Relaxed point defects in PdSnS (P213)

Each is one defect in a periodic cell, named by the atoms that it adds and removes. Nearby atoms may have rearranged, and its site needn't be the most stable one. Unless it was free, the lattice is the bulk crystal's, which may come from another functional.

One Pd vacancy (Pd15S16Sn16, charge +2), loosely relaxed in r2SCAN:
47
Lattice="6.1723 -6.1723 -6.1723 6.1723 6.1723 -6.1723 6.1723 -6.1723 6.1723" pbc="T T T"
S 13.107 -0.845 -10.016
Pd 12.274 -2.994 -9.277
Pd 9.223 -0.009 -9.081
S 10.043 -2.285 -8.481
S 14.697 -5.362 -6.948
Sn 13.065 -2.342 -6.853
S 8.524 0.79 -6.885
Sn 7.021 3.335 -6.948
Sn 6.837 -2.442 -6.799
Pd 9.302 -3.211 -6.273
Pd 12.434 -6.107 -6.106
Pd 6.245 0.08 -6.112
Sn 9.921 -6.796 -5.513
Sn 9.971 -0.781 -5.491
S 11.6 -3.863 -5.415
Sn 15.711 -6.919 -5.33
S 13.149 -6.903 -3.807
Sn 8.527 -3.831 -3.828
Sn 14.783 -3.752 -3.812
S 6.949 -0.755 -3.848
Sn 8.538 2.433 -3.754
Pd 12.345 -9.077 -3.153
Pd 6.09 -3.037 -3.223
Pd 12.272 -3.042 -3.18
Pd 9.153 -6.269 -3.023
Pd 3.073 -0.064 -2.981
Pd 9.189 -0.078 -3.037
Sn 5.556 -5.504 -2.417
Sn 11.578 -5.487 -2.384
S 10.004 -2.338 -2.367
Sn 5.492 0.722 -2.366
S 10.066 -8.459 -2.332
S 3.873 -2.299 -2.313
Sn 6.869 -2.371 -0.794
S 2.243 0.723 -0.811
S 8.494 -5.374 -0.711
Pd 9.346 -9.277 -0.085
Pd 9.311 -3.153 -0.088
Pd 3.261 -3.14 -0.013
Pd 6.233 -6.087 0.1
S 11.497 -10.074 0.731
Sn 9.99 -6.859 0.737
S 5.438 -3.815 0.756
S 11.544 -3.839 0.78
S 6.969 -6.963 2.371
Sn 8.61 -3.803 2.422
Sn 5.408 -5.323 3.306

One Sn vacancy (Pd16S16Sn15, charge +2), loosely relaxed in r2SCAN:
47
Lattice="6.1723 -6.1723 -6.1723 6.1723 6.1723 -6.1723 6.1723 -6.1723 6.1723" pbc="T T T"
Pd 12.26 -2.949 -9.315
Sn 11.573 0.685 -8.57
S 9.988 -2.247 -8.547
S 14.662 -5.402 -6.935
S 8.49 0.749 -6.922
S 8.504 -5.378 -6.81
Sn 13.083 -2.385 -6.846
Pd 9.361 -3.109 -6.422
Pd 9.303 2.993 -6.257
Pd 6.248 -6.11 -6.092
Pd 12.395 -6.076 -6.058
Pd 6.252 0.059 -6.08
Sn 10.013 -0.69 -5.469
S 5.538 -3.857 -5.393
S 11.534 -3.807 -5.417
S 13.111 -6.954 -3.835
S 6.973 -6.848 -3.829
Sn 14.698 -3.764 -3.809
S 6.927 -0.781 -3.802
S 13.124 -0.791 -3.834
Sn 8.51 2.344 -3.792
Pd 12.216 -3.002 -3.164
Pd 15.326 -6.244 -3.058
Pd 6.012 -2.978 -3.127
Pd 9.183 -0.134 -3.026
Pd 9.223 -6.397 -2.947
Pd 3.044 -0.069 -2.95
S 9.917 -2.43 -2.452
S 10.098 -8.52 -2.381
Sn 11.618 0.637 -2.373
Sn 5.485 0.738 -2.361
Sn 11.647 -5.468 -2.339
S 3.905 -2.376 -2.267
Sn 13.028 -8.552 -0.78
S 8.508 -5.412 -0.776
Sn 13.003 -2.386 -0.728
Sn 6.887 -2.327 -0.664
Pd 9.393 -9.314 -0.078
Pd 9.326 -3.162 -0.145
Pd 6.265 -6.075 0.056
Sn 9.975 -0.714 0.644
Sn 9.977 -6.846 0.748
S 5.382 -3.857 0.711
S 11.559 -3.86 0.744
Sn 3.768 -0.749 0.714
Sn 8.56 -3.813 2.333
Pd 6.096 -3.051 2.97

One Sn vacancy (Pd16S16Sn15, charge +4), loosely relaxed in r2SCAN:
47
Lattice="6.1723 -6.1723 -6.1723 6.1723 6.1723 -6.1723 6.1723 -6.1723 6.1723" pbc="T T T"
Pd 12.221 -2.936 -9.315
S 9.992 -2.253 -8.563
Sn 11.568 0.681 -8.549
S 8.464 0.725 -6.931
S 8.505 -5.39 -6.794
Sn 13.082 -2.416 -6.843
Pd 9.373 -3.148 -6.465
Pd 9.313 2.97 -6.259
Pd 6.265 -6.084 -6.061
Pd 6.258 0.069 -6.086
Pd 12.41 -6.07 -6.048
Sn 10.003 -0.744 -5.508
S 5.533 -3.832 -5.394
S 11.524 -3.812 -5.409
S 6.931 -0.729 -3.85
S 13.119 -6.97 -3.822
S 6.97 -6.842 -3.813
Sn 14.724 -3.782 -3.839
Sn 8.457 2.386 -3.81
Pd 12.262 -2.997 -3.155
Pd 5.99 -2.935 -3.134
Pd 9.111 -0.196 -3.072
Pd 15.313 -6.251 -3.046
Pd 3.019 -0.084 -2.964
Pd 9.212 -6.444 -2.931
S 10.099 -8.565 -2.378
Sn 11.625 -5.484 -2.352
S 3.912 -2.364 -2.284
S 10.146 -2.241 -2.301
Sn 11.598 0.567 -2.34
Sn 5.443 0.741 -2.339
Sn 13.048 -8.568 -0.783
S 8.48 -5.399 -0.782
S 8.477 0.753 -0.776
Sn 13.015 -2.363 -0.699
Sn 6.878 -2.327 -0.663
Pd 9.339 -3.146 -0.159
Pd 9.395 -9.325 -0.1
Pd 6.267 -6.076 0.071
Sn 9.954 -6.849 0.72
S 5.366 -3.863 0.716
Sn 3.783 -0.743 0.727
Sn 9.991 -0.68 0.663
S 11.547 -3.839 0.757
S 6.995 -6.976 2.333
Sn 8.552 -3.803 2.299
Pd 6.071 -3.045 2.947

One Sn vacancy (Pd16S16Sn15, charge +1, atomic moments summing to 0.8 μB), loosely relaxed in r2SCAN:
47
Lattice="6.1723 -6.1723 -6.1723 6.1723 6.1723 -6.1723 6.1723 -6.1723 6.1723" pbc="T T T"
Pd 12.269 -2.966 -9.319
Sn 11.615 0.718 -8.566
S 9.995 -2.257 -8.537
S 14.66 -5.41 -6.929
S 8.491 0.751 -6.921
S 8.502 -5.378 -6.803
Sn 13.072 -2.381 -6.85
Pd 9.359 -3.116 -6.391
Pd 9.3 2.997 -6.263
Pd 6.236 -6.107 -6.088
Pd 12.4 -6.103 -6.064
Pd 6.248 0.054 -6.083
Sn 10.012 -0.689 -5.467
S 5.487 -3.849 -5.401
S 11.539 -3.825 -5.422
S 13.122 -6.953 -3.828
S 6.972 -6.87 -3.833
Sn 14.69 -3.767 -3.807
S 6.943 -0.782 -3.806
S 13.117 -0.788 -3.824
Sn 8.522 2.347 -3.801
Pd 12.216 -3.007 -3.16
Pd 6.032 -2.978 -3.146
Pd 9.218 -6.38 -2.957
Pd 15.353 -6.241 -3.041
Pd 3.029 -0.054 -2.956
Pd 9.185 -0.121 -3.028
S 10.092 -8.507 -2.385
S 9.919 -2.425 -2.448
Sn 11.614 0.649 -2.369
Sn 5.483 0.722 -2.36
Sn 11.647 -5.471 -2.342
S 3.86 -2.341 -2.302
Sn 13.033 -8.562 -0.76
S 8.511 -5.407 -0.772
Sn 6.884 -2.362 -0.723
Sn 13.007 -2.377 -0.728
Pd 9.372 -9.319 -0.083
Pd 9.331 -3.158 -0.136
Pd 6.263 -6.08 0.07
Sn 9.969 -6.852 0.744
S 5.392 -3.855 0.719
S 11.575 -3.862 0.744
Sn 3.779 -0.756 0.708
Sn 9.97 -0.721 0.659
Sn 8.558 -3.797 2.336
Pd 6.101 -3.041 2.987

One Sn vacancy (Pd16S16Sn15, charge -1, atomic moments summing to 0.8 μB), relaxed in r2SCAN:
47
Lattice="6.1723 -6.1723 -6.1723 6.1723 6.1723 -6.1723 6.1723 -6.1723 6.1723" pbc="T T T"
Pd 12.3 -2.982 -9.335
S 10.015 -2.298 -8.544
S 8.503 -5.377 -6.852
S 14.672 -5.397 -6.924
Sn 13.061 -2.387 -6.863
S 8.495 0.764 -6.916
Pd 9.354 -3.144 -6.325
Pd 9.301 3.022 -6.264
Pd 6.23 -6.098 -6.088
Pd 12.397 -6.104 -6.086
Pd 6.247 0.058 -6.096
Sn 9.982 -0.729 -5.467
S 5.471 -3.843 -5.403
S 11.556 -3.842 -5.419
S 6.964 -6.873 -3.83
S 13.106 -6.939 -3.831
Sn 14.693 -3.79 -3.797
S 6.943 -0.78 -3.813
S 13.102 -0.764 -3.822
Sn 8.549 2.348 -3.811
Pd 6.067 -3.001 -3.159
Pd 12.24 -3.013 -3.157
Pd 9.212 -6.354 -2.965
Pd 15.361 -6.25 -3.04
Pd 9.194 -0.106 -3.024
Pd 3.029 -0.05 -2.988
Sn 11.625 -5.461 -2.351
Sn 5.447 -5.448 -2.387
S 9.924 -2.423 -2.433
Sn 5.482 0.721 -2.366
Sn 11.612 0.677 -2.364
S 10.069 -8.528 -2.349
S 3.841 -2.327 -2.328
S 8.51 -5.42 -0.782
Sn 13.075 -8.562 -0.738
Sn 6.869 -2.367 -0.736
Sn 13.012 -2.365 -0.725
Pd 9.355 -9.32 -0.059
Pd 9.315 -3.156 -0.129
Pd 6.23 -6.098 0.071
Sn 9.971 -6.854 0.722
S 5.395 -3.863 0.735
S 11.587 -3.856 0.749
Sn 3.782 -0.725 0.723
Sn 9.966 -0.726 0.671
Sn 8.55 -3.788 2.334
Pd 6.107 -3.031 3.006

One S vacancy (Pd16S15Sn16, charge +2), loosely relaxed in r2SCAN:
47
Lattice="6.1723 -6.1723 -6.1723 6.1723 6.1723 -6.1723 6.1723 -6.1723 6.1723" pbc="T T T"
Pd 12.24 -3.007 -9.313
S 10.021 -2.304 -8.515
Sn 11.621 0.69 -8.523
S 8.479 -5.422 -6.876
S 14.654 -5.388 -6.923
Sn 13.039 -2.357 -6.866
S 8.51 0.737 -6.91
Pd 9.331 -3.124 -6.251
Pd 9.319 3.005 -6.265
Pd 6.213 -6.138 -6.113
Pd 12.418 -6.114 -6.104
Pd 6.24 0.072 -6.085
S 11.614 -3.854 -5.433
Sn 9.975 -0.693 -5.4
Sn 8.438 -3.915 -3.919
S 6.936 -6.927 -3.828
S 13.102 -6.947 -3.828
Sn 14.85 -3.818 -3.846
S 6.947 -0.743 -3.829
Sn 8.5 2.513 -3.832
Pd 12.368 -3.026 -3.25
Pd 6.108 -3.022 -3.146
Pd 15.351 -6.262 -3.031
Pd 9.236 -6.238 -3
Pd 3.033 -0.103 -3.009
Pd 9.111 0.029 -3.017
S 10.054 -8.486 -2.351
Sn 11.68 -5.422 -2.37
Sn 5.466 0.689 -2.367
Sn 11.585 0.681 -2.396
S 3.858 -2.328 -2.332
Sn 13.019 -2.413 -0.775
Sn 13.042 -8.531 -0.716
S 8.492 -5.416 -0.715
Sn 6.934 -2.382 -0.702
Pd 9.332 -9.313 -0.113
Pd 9.325 -3.237 -0.002
Pd 6.234 -6.097 0.082
S 11.595 -10.05 0.729
Sn 9.975 -6.878 0.699
S 5.427 -3.848 0.718
Sn 9.931 -0.763 0.651
Sn 3.821 -0.734 0.695
S 11.578 -3.875 0.75
S 6.939 -6.933 2.337
Sn 8.531 -3.845 2.49
Pd 6.112 -3.027 3.004

One interstitial Pd atom (Pd17S16Sn16, charge +2), relaxed in r2SCAN:
49
Lattice="6.1723 -6.1723 -6.1723 6.1723 6.1723 -6.1723 6.1723 -6.1723 6.1723" pbc="T T T"
S 10.018 -2.31 -8.553
Sn 11.662 0.668 -8.602
S 8.483 0.793 -6.992
S 14.687 -5.366 -6.895
Sn 13.139 -2.361 -6.947
Pd 9.485 -3.231 -6.275
Pd 9.322 3.007 -6.275
Pd 6.198 0.268 -6.177
Pd 6.227 -6.142 -6.129
Pd 12.393 -6.064 -6.014
Sn 16.139 -6.87 -5.473
S 11.665 -3.795 -5.452
Sn 10.083 -0.623 -5.55
Pd 7.74 -1.566 -5.065
S 6.966 -6.961 -3.871
S 13.1 -6.957 -3.783
Sn 8.577 -3.838 -3.761
Sn 14.773 -3.785 -3.818
Sn 8.554 2.366 -3.817
Pd 12.315 -2.965 -3.213
S 6.835 -0.736 -3.233
Pd 6.108 3.18 -3.209
Pd 6.099 -3.067 -3.077
Pd 9.222 -6.269 -3.009
Pd 15.377 -6.245 -3.038
Pd 9.177 -0.074 -2.979
Sn 11.642 -5.387 -2.505
S 10.042 -8.514 -2.372
S 10.064 -2.318 -2.366
Sn 11.627 0.626 -2.432
S 3.851 -2.302 -2.342
Sn 5.287 0.9 -2.206
Sn 13.133 -9.086 -0.894
Sn 13.076 -2.379 -0.755
S 8.522 -5.41 -0.747
Sn 6.879 -2.328 -0.671
S 2.307 0.727 -0.744
Pd 9.38 -9.318 -0.098
Pd 9.324 -3.145 -0.13
Pd 6.312 -6.097 0.014
S 11.534 -10.109 0.746
Sn 10.011 -6.855 0.744
S 5.408 -3.875 0.697
S 11.52 -3.819 0.67
Sn 3.807 -0.741 0.722
S 6.971 -6.94 2.293
Sn 8.581 -3.81 2.304
Pd 6.091 -3.091 2.909
Pd 9.171 -6.236 3.159

One interstitial Pd atom (Pd17S16Sn16, charge +4), loosely relaxed in r2SCAN:
49
Lattice="6.1723 -6.1723 -6.1723 6.1723 6.1723 -6.1723 6.1723 -6.1723 6.1723" pbc="T T T"
S 13.112 -0.812 -10.033
S 10.024 -2.298 -8.495
Sn 11.615 0.588 -8.533
S 8.29 0.86 -7.152
Sn 13.171 -2.399 -6.999
S 8.47 -5.39 -6.894
S 14.699 -5.385 -6.892
Pd 9.307 -3.193 -6.25
Pd 9.302 2.968 -6.292
Pd 6.245 -6.087 -6.086
Pd 12.4 -6.082 -6.086
S 11.593 -3.776 -5.494
Pd 8.035 -0.55 -5.347
Sn 10.517 -1.036 -5.162
S 13.137 -6.931 -3.892
Sn 8.517 2.296 -3.857
Sn 8.477 -3.848 -3.799
Sn 14.748 -3.745 -3.838
S 6.993 -0.999 -3.368
Pd 12.283 -2.906 -3.249
Pd 6.09 3.135 -3.211
Pd 9.154 -6.317 -3.062
Pd 6.034 -3.12 -3.097
Pd 15.323 -6.254 -3.034
Pd 3.051 -0.06 -2.978
Pd 9.242 -0.113 -2.883
Sn 11.539 -5.374 -2.789
S 9.995 -8.544 -2.398
Sn 5.451 0.743 -2.35
S 10.046 -2.38 -2.346
S 3.846 -2.323 -2.32
Sn 13.029 -8.589 -0.761
S 8.527 -5.404 -0.785
Sn 13.041 -2.37 -0.739
Sn 6.838 -2.402 -0.63
Pd 12.11 -5.817 -0.276
Pd 9.4 -9.345 -0.105
Pd 9.292 -3.146 -0.097
Pd 6.406 -6.105 0.025
Sn 3.791 -0.746 0.648
S 11.592 -10.029 0.749
Sn 9.943 -6.872 0.748
S 5.338 -3.921 0.736
S 11.457 -3.78 0.682
Sn 9.985 -0.711 0.708
S 7.021 -6.885 2.372
Sn 8.554 -3.779 2.388
Pd 6.091 -2.993 2.973
Sn 5.512 -5.413 3.835

One interstitial Sn atom (Pd16S16Sn17, charge +2), loosely relaxed in r2SCAN:
49
Lattice="6.1723 -6.1723 -6.1723 6.1723 6.1723 -6.1723 6.1723 -6.1723 6.1723" pbc="T T T"
S 10.066 -2.27 -8.639
Sn 11.547 0.692 -8.523
S 8.495 0.766 -6.985
Sn 12.999 -2.386 -6.944
Pd 9.37 -3.07 -6.488
Pd 15.46 -3.163 -6.372
Pd 9.309 2.99 -6.31
Pd 6.176 -6.14 -6.172
Pd 12.35 -6.007 -6.13
Pd 6.247 0.098 -6.147
Sn 16.089 -6.796 -5.507
S 11.513 -3.805 -5.458
Sn 9.942 -0.698 -5.507
Sn 7.836 -4.384 -4.933
S 6.924 -6.917 -3.851
S 13.099 -6.922 -3.885
Sn 14.721 -3.788 -3.904
S 6.945 -0.78 -3.862
S 13.103 -0.765 -3.878
Sn 8.532 2.386 -3.868
Pd 12.313 -3.006 -3.237
Pd 6.107 3.168 -3.231
Pd 15.329 -6.219 -3.073
Pd 6.129 -3.002 -3.058
Pd 9.174 -0.046 -3.086
Pd 9.237 -6.282 -3.033
Sn 5.472 0.709 -2.452
S 10.031 -8.5 -2.399
Sn 11.68 -5.437 -2.429
Sn 8.522 -3.798 -2.425
S 3.856 -2.368 -2.389
S 10.217 -2.131 -2.304
S 2.38 0.63 -0.951
Sn 13.064 -8.413 -0.893
Sn 13.05 -2.408 -0.769
S 8.46 0.799 -0.837
S 8.458 -5.514 -0.617
Sn 6.827 -2.258 -0.494
Pd 9.345 -3.111 0.045
Pd 6.2 -6.126 0.065
S 11.528 -9.98 0.665
Sn 10.09 -6.991 0.681
S 5.367 -3.872 0.719
S 11.574 -3.838 0.737
Sn 3.827 -0.784 0.658
Sn 8.536 -3.853 2.422
Pd 6.096 -3.007 2.935
Pd 9.241 -6.328 3.058
Sn 5.441 -5.439 3.72

One interstitial Sn atom (Pd16S16Sn17, charge +4), loosely relaxed in r2SCAN:
49
Lattice="6.1723 -6.1723 -6.1723 6.1723 6.1723 -6.1723 6.1723 -6.1723 6.1723" pbc="T T T"
S 13.11 -0.767 -10.028
Sn 11.616 0.684 -8.589
S 9.987 -2.288 -8.489
S 8.382 0.936 -7.104
Sn 13.128 -2.356 -7.012
S 8.481 -5.355 -6.871
S 14.684 -5.383 -6.925
Pd 15.486 -3.16 -6.262
Pd 9.327 3.013 -6.281
Pd 9.317 -3.153 -6.215
Pd 6.239 -6.107 -6.068
Pd 12.424 -6.102 -6.092
Sn 8.224 -0.928 -5.6
S 11.608 -3.817 -5.512
Sn 10.877 -1.186 -4.853
S 13.124 -6.975 -3.897
Sn 8.487 -3.891 -3.768
Sn 14.761 -3.795 -3.814
Sn 8.523 2.363 -3.846
S 6.906 -0.825 -3.544
Pd 12.303 -2.966 -3.215
Pd 6.078 3.189 -3.224
Pd 6.074 -3.038 -3.138
Pd 9.193 -6.282 -3.043
Pd 15.361 -6.255 -3.033
Pd 9.238 -0.07 -2.963
Pd 3.058 -0.043 -2.918
Sn 11.619 -5.419 -2.615
S 9.97 -8.489 -2.386
S 10.015 -2.357 -2.355
S 3.86 -2.301 -2.343
Sn 5.425 0.846 -2.294
Sn 12.398 -8.533 -0.939
S 8.531 -5.357 -0.804
Sn 6.872 -2.393 -0.701
Sn 13.044 -2.356 -0.721
Pd 12.12 -5.984 -0.082
Pd 9.316 -3.156 -0.092
Pd 6.406 -6.065 -0.044
S 5.38 -3.927 0.646
S 11.505 -3.825 0.696
Sn 3.8 -0.72 0.671
Sn 9.963 -0.721 0.693
S 11.545 -10.072 0.787
Sn 9.807 -6.879 0.78
S 7.065 -6.904 2.448
Sn 8.584 -3.784 2.389
Pd 6.072 -3.087 2.81
Sn 5.514 -5.424 3.873

One interstitial S atom (Pd16S17Sn16, charge +2), relaxed in r2SCAN:
49
Lattice="6.1723 -6.1723 -6.1723 6.1723 6.1723 -6.1723 6.1723 -6.1723 6.1723" pbc="T T T"
Pd 12.255 -2.934 -9.387
S 10.031 -2.163 -8.664
Sn 11.557 0.74 -8.563
Sn 13.121 -2.251 -6.989
S 14.627 -5.383 -6.929
S 8.443 0.783 -6.903
Pd 10.099 -4.447 -6.295
Pd 9.288 3.001 -6.238
Pd 6.125 -6.112 -6.056
Pd 12.399 -6.021 -6.091
Pd 6.184 0.13 -6.084
S 8.824 -2.646 -5.73
Sn 10.018 -0.411 -5.377
S 11.993 -3.751 -5.337
S 6.917 -6.875 -3.833
S 13.062 -6.899 -3.841
Sn 14.762 -3.723 -3.808
S 6.895 -0.707 -3.782
Sn 8.504 2.412 -3.789
Sn 8.44 -3.786 -3.461
Pd 15.292 -6.177 -3.06
Pd 6.034 -2.958 -3.097
Pd 12.302 -2.932 -3.132
Pd 9.181 -6.236 -2.98
Pd 9.151 0.005 -2.967
S 9.995 -8.458 -2.367
Sn 11.626 -5.384 -2.374
Sn 5.406 0.817 -2.427
S 3.833 -2.258 -2.32
S 10.021 -2.256 -2.329
S 2.105 0.51 -0.877
Sn 12.755 -8.465 -0.768
S 8.455 -5.376 -0.723
Sn 13.017 -2.359 -0.68
Sn 6.851 -2.308 -0.67
Pd 9.333 -9.268 -0.096
Pd 9.278 -3.149 -0.077
Pd 6.251 -6.047 0.046
Sn 9.943 -6.845 0.715
S 11.526 -3.841 0.734
Sn 9.883 -0.726 0.707
S 11.554 -9.987 0.784
S 5.409 -3.818 0.754
Sn 3.723 -0.784 0.762
S 6.909 -6.876 2.326
Sn 8.569 -3.739 2.401
Pd 6.103 -2.997 2.969
Pd 9.163 -6.227 3.119
Sn 5.446 -5.421 3.821

One interstitial S atom (Pd16S17Sn16, charge +4), loosely relaxed in r2SCAN:
49
Lattice="6.1723 -6.1723 -6.1723 6.1723 6.1723 -6.1723 6.1723 -6.1723 6.1723" pbc="T T T"
Pd 12.275 -2.945 -9.351
Pd 9.197 -0.063 -9.184
S 10.03 -2.304 -8.541
Sn 11.642 0.683 -8.484
S 8.521 0.762 -6.954
S 14.601 -5.243 -6.889
Sn 13.054 -2.392 -6.901
Sn 6.927 3.791 -6.927
Pd 9.341 -3.169 -6.311
Pd 6.335 -6.071 -6.151
Pd 12.441 -6.109 -6.132
Pd 6.298 0.095 -6.113
S 11.598 -3.893 -5.472
Sn 16.266 -6.565 -5.437
Sn 9.926 -0.728 -5.422
S 5.428 2.387 -5.412
Sn 8.364 -3.909 -4.023
S 13.192 -6.991 -3.927
S 6.951 -6.874 -3.873
S 6.96 -0.706 -3.898
Sn 8.53 2.555 -3.862
Sn 14.843 -3.744 -3.836
S 13.126 -0.797 -3.808
Pd 12.36 -3.056 -3.25
Pd 6.07 -3.032 -3.212
Pd 9.094 0.145 -3.056
Pd 9.167 -6.265 -3.039
Pd 3.036 -0.11 -2.999
S 10.087 -8.44 -2.355
Sn 11.704 -5.709 -2.393
Sn 5.494 0.747 -2.42
S 10.235 -3.283 -2.339
S 3.931 -2.312 -2.321
S 9.42 -1.584 -1.566
Sn 13.084 -8.533 -0.777
Sn 6.801 -2.401 -0.79
S 2.354 0.729 -0.778
S 8.372 -5.532 -0.72
Pd 9.365 -9.242 -0.107
Pd 3.2 -3.158 -0.112
Pd 9.303 -3.498 0.003
Pd 6.205 -6.138 0.136
S 11.578 -9.968 0.689
Sn 10.024 -6.825 0.733
S 5.394 -3.881 0.737
Sn 3.841 -0.708 0.689
Sn 8.542 -3.865 2.465
Pd 6.124 -3.017 2.954
Sn 5.461 -5.438 3.756

Pd in place of one Sn atom (Pd17S16Sn15, charge +2), loosely relaxed in r2SCAN:
48
Lattice="6.1723 -6.1723 -6.1723 6.1723 6.1723 -6.1723 6.1723 -6.1723 6.1723" pbc="T T T"
Pd 12.249 -2.989 -9.326
Sn 11.596 0.671 -8.566
S 9.975 -2.294 -8.507
Sn 13.069 -2.379 -6.879
S 8.481 0.748 -6.925
S 8.489 -5.397 -6.841
Pd 9.335 -3.1 -6.315
Pd 9.303 2.987 -6.258
Pd 6.217 -6.136 -6.117
Pd 12.391 -6.093 -6.087
Pd 6.231 0.051 -6.09
S 11.574 -3.84 -5.451
Sn 9.999 -0.669 -5.477
S 5.487 -3.883 -5.425
Pd 8.51 -3.82 -3.851
S 13.109 -6.958 -3.841
S 6.967 -6.889 -3.839
Sn 14.721 -3.777 -3.823
S 6.915 -0.772 -3.823
S 13.09 -0.777 -3.828
Sn 8.506 2.372 -3.8
Pd 12.243 -3.03 -3.199
Pd 6.085 -3.024 -3.114
Pd 9.236 -6.297 -2.989
Pd 15.329 -6.251 -3.045
Pd 3.02 -0.082 -2.981
Pd 9.154 -0.102 -3.045
S 9.809 -2.501 -2.537
S 10.059 -8.479 -2.382
Sn 11.671 -5.467 -2.355
Sn 5.458 0.705 -2.377
Sn 11.592 0.673 -2.387
S 3.907 -2.39 -2.317
Sn 13.019 -8.555 -0.752
S 8.489 0.755 -0.767
S 8.492 -5.427 -0.735
Sn 13.014 -2.405 -0.742
Sn 6.866 -2.349 -0.671
Pd 9.363 -9.322 -0.103
Pd 9.293 -3.188 -0.111
Pd 6.253 -6.088 0.054
Sn 9.964 -6.869 0.734
S 5.383 -3.864 0.725
S 11.554 -3.872 0.723
Sn 3.771 -0.748 0.691
Sn 9.95 -0.734 0.666
Sn 8.541 -3.817 2.373
Pd 6.091 -3.034 2.987

Pd in place of one S atom (Pd17S15Sn16, charge +2), relaxed in r2SCAN:
48
Lattice="6.1723 -6.1723 -6.1723 6.1723 6.1723 -6.1723 6.1723 -6.1723 6.1723" pbc="T T T"
Pd 12.223 -2.975 -9.336
S 9.981 -2.349 -8.492
S 8.443 -5.419 -6.877
S 14.622 -5.341 -6.942
Sn 6.913 -2.444 -6.851
Sn 13.052 -2.38 -6.889
S 8.514 0.735 -6.921
Pd 6.192 -6.162 -6.16
Pd 9.342 -3.171 -6.166
Pd 12.41 -6.106 -6.097
Pd 6.254 0.069 -6.107
S 11.616 -3.877 -5.451
Sn 9.952 -6.853 -5.427
Sn 9.962 -0.732 -5.434
S 6.942 -6.902 -3.871
S 6.912 -0.731 -3.862
S 13.088 -6.955 -3.823
Sn 14.897 -3.838 -3.831
Sn 8.484 2.553 -3.839
Sn 8.843 -3.459 -3.449
Pd 12.442 -3.059 -3.297
Pd 12.257 -9.184 -3.151
Pd 6.176 -2.998 -3.17
Pd 9.072 0.094 -3.078
Pd 15.372 -6.289 -3.036
Pd 9.194 -6.162 -2.958
Pd 3.016 -0.107 -2.973
Sn 11.58 0.684 -2.453
Sn 5.487 -5.446 -2.403
Sn 11.671 -5.422 -2.379
Sn 5.45 0.713 -2.367
S 10.027 -8.454 -2.348
S 3.888 -2.353 -2.339
Pd 10.484 -1.857 -1.883
Sn 13.04 -2.458 -0.776
S 8.423 -5.449 -0.693
Sn 6.896 -2.384 -0.724
Pd 9.35 -9.317 -0.111
Pd 3.166 -3.159 -0.093
Pd 9.264 -3.294 0.033
Pd 6.219 -6.097 0.07
Sn 9.898 -0.725 0.616
S 11.576 -10.079 0.733
Sn 9.993 -6.875 0.734
S 5.392 -3.858 0.717
S 11.552 -3.905 0.747
S 6.973 -6.931 2.31
Sn 8.5 -3.859 2.52

Sn in place of one Pd atom (Pd15S16Sn17, charge +2), loosely relaxed in r2SCAN:
48
Lattice="6.1723 -6.1723 -6.1723 6.1723 6.1723 -6.1723 6.1723 -6.1723 6.1723" pbc="T T T"
Pd 12.284 -2.988 -9.343
Pd 9.204 -0.027 -9.1
S 10.03 -2.308 -8.503
S 8.563 -5.414 -6.918
Sn 13.047 -2.359 -6.889
Sn 6.909 -2.336 -6.902
S 8.499 0.793 -6.906
Sn 6.989 3.443 -6.945
Pd 9.319 -3.164 -6.25
Pd 15.49 -3.157 -6.279
Sn 6.265 -6.082 -6.133
Pd 12.435 -6.09 -6.122
Pd 6.21 0.067 -6.072
Sn 9.979 -0.732 -5.486
Sn 15.73 -6.954 -5.362
Sn 10.043 -6.901 -5.423
S 5.42 -3.815 -5.409
S 11.596 -3.847 -5.427
S 13.137 -0.794 -3.856
S 6.961 -6.922 -3.776
S 13.147 -6.902 -3.833
Sn 8.579 -3.768 -3.779
Sn 14.732 -3.771 -3.83
S 6.937 -0.752 -3.846
Sn 8.546 2.389 -3.783
Pd 12.338 -9.116 -3.185
Pd 6.117 -2.999 -3.176
Pd 12.275 -3.045 -3.18
Pd 9.184 -0.081 -3.059
Pd 9.205 -6.24 -3.003
Pd 3.032 -0.081 -2.995
Sn 11.62 -5.473 -2.356
Sn 5.476 0.726 -2.382
S 10.038 -8.478 -2.337
Sn 5.467 -5.412 -2.328
S 3.851 -2.321 -2.344
S 10.031 -2.306 -2.327
S 8.499 -5.406 -0.752
S 8.498 0.796 -0.818
Sn 6.87 -2.37 -0.748
Pd 9.295 -3.176 -0.093
Pd 3.238 -3.174 -0.033
Pd 6.246 -6.094 0.081
Sn 9.948 -6.897 0.71
S 11.559 -3.857 0.764
S 5.465 -3.842 0.781
Sn 8.589 -3.81 2.381
Sn 5.405 -5.382 3.474

Sn in place of one Pd atom (Pd15S16Sn17, charge +4), loosely relaxed in r2SCAN:
48
Lattice="6.1723 -6.1723 -6.1723 6.1723 6.1723 -6.1723 6.1723 -6.1723 6.1723" pbc="T T T"
Pd 12.273 -2.994 -9.348
Pd 9.195 -0.001 -9.095
S 10.039 -2.29 -8.506
S 14.667 -5.354 -6.977
S 8.557 -5.403 -6.909
Sn 13.054 -2.365 -6.887
Sn 6.927 -2.325 -6.883
S 8.517 0.797 -6.889
Pd 9.344 -3.168 -6.253
Sn 6.279 -6.077 -6.072
Pd 12.44 -6.098 -6.112
Pd 6.219 0.086 -6.09
Sn 9.985 -0.747 -5.482
Sn 15.643 -6.952 -5.356
Sn 10.037 -6.884 -5.422
S 11.602 -3.856 -5.435
S 5.425 -3.804 -5.424
S 6.951 -6.93 -3.769
S 13.145 -6.919 -3.811
Sn 8.586 -3.766 -3.777
Sn 14.753 -3.748 -3.832
S 6.943 -0.747 -3.841
Sn 8.543 2.391 -3.766
Pd 12.335 -9.115 -3.167
Pd 6.12 -3.002 -3.188
Pd 12.26 -3.043 -3.207
Pd 9.182 -6.236 -2.998
Pd 3.035 -0.086 -2.995
Pd 9.174 -0.09 -3.045
Sn 11.6 -5.481 -2.375
Sn 5.481 0.72 -2.38
S 10.046 -8.479 -2.348
Sn 5.471 -5.412 -2.325
S 3.87 -2.303 -2.34
S 10.04 -2.299 -2.332
Sn 13.153 -2.856 -0.811
Sn 6.866 -2.372 -0.762
S 8.492 -5.389 -0.72
Pd 9.339 -9.316 -0.106
Pd 9.3 -3.181 -0.087
Pd 3.244 -3.156 -0.032
Pd 6.256 -6.097 0.088
Sn 9.959 -6.884 0.712
S 11.529 -3.861 0.772
S 5.428 -3.841 0.761
S 6.992 -6.989 2.32
Sn 8.6 -3.812 2.407
Sn 5.4 -5.385 3.342
